Relaxed structures: CaPt2In7

One point defect at a time was put into CaPt2In7: In vacancy (12-fold site); In vacancy (5-fold site). The perfect cell has 30 atoms. Its lattice was held, and the atoms relaxed.

CaPt2In7 (I4/mmm), relaxed in r2SCAN:
{"group": "I4/mmm", "cell": {"a": 4.631, "c": 21.601}, "sites": [["Ca", "2a", 0, 0, 0], ["In", "2b", 0, 0, 0.5], ["In", "4d", 0, 0.5, 0.25], ["In", "8g", 0, 0.5, 0.1062], ["Pt", "4e", 0, 0, 0.1748]]}

CaPt2In7 (I4/mmm), relaxed in PBEsol:
{"group": "I4/mmm", "cell": {"a": 4.601, "c": 21.433}, "sites": [["Ca", "2a", 0, 0, 0], ["In", "2b", 0, 0, 0.5], ["In", "4d", 0, 0.5, 0.25], ["In", "8g", 0, 0.5, 0.1055], ["Pt", "4e", 0, 0, 0.1746]]}

A neutral In vacancy (12-fold site) in CaPt2In7 (I4/mmm), 30-atom cell, relaxed in r2SCAN:
{"group": "Fmmm", "cell": {"a": 6.549, "b": 19.647, "c": 21.601}, "sites": [["Ca", "4b", 0, 0, 0.5], ["Ca", "8h", 0, 0.165, 0], ["In", "8f", 0.25, 0.25, 0.25], ["In", "8h", 0, 0.164, 0.5], ["In", "16j", 0.25, 0.25, 0.1061], ["In", "16k", 0.25, 0.0841, 0.25], ["In", "32p", 0.2433, 0.0808, 0.1066], ["Pt", "8i", 0, 0, 0.3236], ["Pt", "16m", 0, 0.1672, 0.1752]]}

A neutral In vacancy (12-fold site) in CaPt2In7 (I4/mmm), 30-atom cell, relaxed in PBEsol:
{"group": "Fmmm", "cell": {"a": 6.506, "b": 19.519, "c": 21.433}, "sites": [["Ca", "4b", 0, 0, 0.5], ["Ca", "8h", 0, 0.1653, 0], ["In", "8f", 0.25, 0.25, 0.25], ["In", "8h", 0, 0.1642, 0.5], ["In", "16j", 0.25, 0.25, 0.1054], ["In", "16k", 0.25, 0.0839, 0.25], ["In", "32p", 0.2435, 0.0809, 0.1056], ["Pt", "8i", 0, 0, 0.3241], ["Pt", "16m", 0, 0.1671, 0.175]]}

A neutral In vacancy (5-fold site) in CaPt2In7 (I4/mmm), 30-atom cell, relaxed in r2SCAN:
29
Lattice="-4.6309 4.6309 0 -4.6309 -9.2618 0 2.3155 -2.3155 10.8006" pbc="T T T"
Ca 0 0 0.024
Ca -4.622 -4.581 0.067
Ca -4.639 -0.05 0.067
In -4.781 -6.954 2.289
In -2.315 -4.631 2.336
In -6.888 -4.383 2.34
In -2.374 -0.248 2.34
In -4.481 2.323 2.289
Pt -4.623 -4.705 3.801
Pt 0 0 3.757
Pt -4.639 0.074 3.801
In -4.631 -2.315 5.177
In -4.632 -6.987 5.418
In -6.932 -4.63 5.411
In -2.315 -4.631 5.408
In 0.001 -2.274 5.418
In -2.33 -0.001 5.411
Pt -2.325 -6.937 7.005
Pt -2.306 -2.325 7.005
Pt -2.315 2.315 7.03
In -4.631 -2.315 8.418
In -2.289 -9.253 8.518
In -4.626 -6.966 8.533
In -2.315 -4.631 8.535
In -0.005 -2.295 8.533
In -2.342 -0.008 8.518
In 0.03 -4.66 10.757
In -4.661 -4.601 10.757
In 0 0 10.768

A neutral In vacancy (5-fold site) in CaPt2In7 (I4/mmm), 30-atom cell, relaxed in PBEsol:
29
Lattice="-4.6006 4.6006 0 -4.6006 -9.2011 0 2.3003 -2.3003 10.7163" pbc="T T T"
Ca 0 0 0.018
Ca -4.596 -4.55 0.063
Ca -4.606 -0.051 0.063
In -4.751 -6.906 2.254
In -2.3 -4.601 2.299
In -6.846 -4.36 2.303
In -2.355 -0.241 2.303
In -4.45 2.306 2.254
Pt 0 0 3.721
Pt -4.592 -4.669 3.764
Pt -4.609 0.068 3.764
In -4.601 -2.3 5.149
In -4.601 -6.94 5.372
In -6.887 -4.602 5.366
In -2.3 -4.601 5.362
In 0 -2.261 5.372
In -2.314 0.002 5.366
Pt -2.306 -6.892 6.953
Pt -2.295 -2.309 6.953
Pt -2.3 2.3 6.98
In -4.601 -2.3 8.377
In -2.277 -9.191 8.465
In -4.594 -6.916 8.477
In -2.3 -4.601 8.478
In -0.007 -2.285 8.477
In -2.324 -0.01 8.465
In -4.629 -4.566 10.688
In 0.029 -4.635 10.688
In 0 0 10.69
